Relaxed surfaces of K2Cu4S3 (C2/m)

Miller indices refer to the conventional cell with roughly a = 17.2 Å, b = 4.0 Å, c = 10.6 Å, beta = 108.6°. A slab's termination, or an adsorbate's site, needn't be the most stable one. Unless it was free, the lattice is the bulk crystal's, which may come from another functional.

A (31-3) slab (40 Cu, 20 K and 30 S atoms), relaxed in r2SCAN with the first 28 atoms held:
90
Lattice="10.26 0 0 0.884 12.8463 0 0 0 27.5141" pbc="T T F"
S 6.522 6.312 11.538
S 7.564 11.114 11.791
S 6.908 2.363 11.874
Cu 2.553 5.23 11.871
Cu 4.891 3.75 12.044
Cu 2.461 7.673 12.907
Cu 4.799 6.193 13.079
S 10.704 9.06 13.077
S 10.049 0.309 13.16
S 0.83 5.111 13.413
K 7.544 8.602 13.641
Cu 9.763 11.25 13.573
Cu 8.1 1.301 13.683
K 2.894 11.037 13.706
K 2.264 2.289 13.808
Cu 7.317 12.026 13.831
Cu 5.655 2.076 13.941
K 7.873 4.725 13.873
S 4.328 8.216 14.101
S 4.485 0.172 14.354
S 4.714 4.267 14.437
Cu 10.619 7.134 14.435
Cu 2.696 5.653 14.608
Cu 10.527 9.577 15.47
Cu 2.604 8.096 15.643
S 8.509 10.964 15.641
S 7.854 2.212 15.723
S 8.895 7.014 15.976
S 4.98 9.223 7.583
K 7.233 7.089 7.803
K 7.442 11.485 7.872
S 5.305 1.628 8.023
S 4.728 5.287 8
Cu 6.546 3.645 8.09
K 2.193 0.809 8.264
K 1.642 4.993 8.31
Cu 8.75 2.278 8.607
Cu 3.978 7.503 8.571
S 8.605 4.423 8.736
Cu 3.428 10.123 8.7
S 9.757 9.134 8.763
S 9.28 0.222 9.035
Cu 0.917 10.839 9.127
Cu 1.545 8.398 9.151
Cu 4.406 3.386 9.32
Cu 6.529 1.835 9.8
Cu 4.754 5.715 10.265
S 2.827 11.316 10.424
Cu 6.997 4.344 10.507
S 2.702 7.123 10.536
Cu 9.257 10.161 10.71
Cu 8.698 12.709 10.706
S 2.894 3.143 10.915
K 9.666 6.747 10.994
K 5.215 9.09 11.047
Cu 0.866 12.375 11.109
K 4.35 0.348 11.259
K 10.052 2.847 11.319
Cu 1.549 9.689 11.299
Cu 3.609 3.637 16.215
K 5.365 10.479 16.196
K 10.183 0.133 16.256
Cu 4.291 0.951 16.405
K 10.203 4.236 16.467
K 5.751 6.58 16.52
S 2.264 10.184 16.599
Cu 6.719 0.618 16.808
Cu 6.16 3.166 16.804
S 2.455 6.204 16.978
Cu 8.42 8.982 17.007
S 2.331 2.011 17.09
Cu 10.664 7.611 17.249
Cu 8.888 11.492 17.714
Cu 0.752 9.941 18.194
Cu 4.24 2.488 18.388
Cu 3.612 4.929 18.363
S 5.254 0.258 18.479
Cu 1.729 3.204 18.814
S 5.661 4.193 18.751
S 6.812 8.904 18.778
Cu 1.18 5.823 18.944
Cu 6.667 11.049 18.907
K 3.516 8.334 19.204
K 2.964 12.518 19.25
Cu 8.872 9.681 19.425
S 10.689 8.04 19.515
S 10.112 11.698 19.492
K 7.975 1.842 19.642
K 8.184 6.238 19.711
S 10.438 4.103 19.931
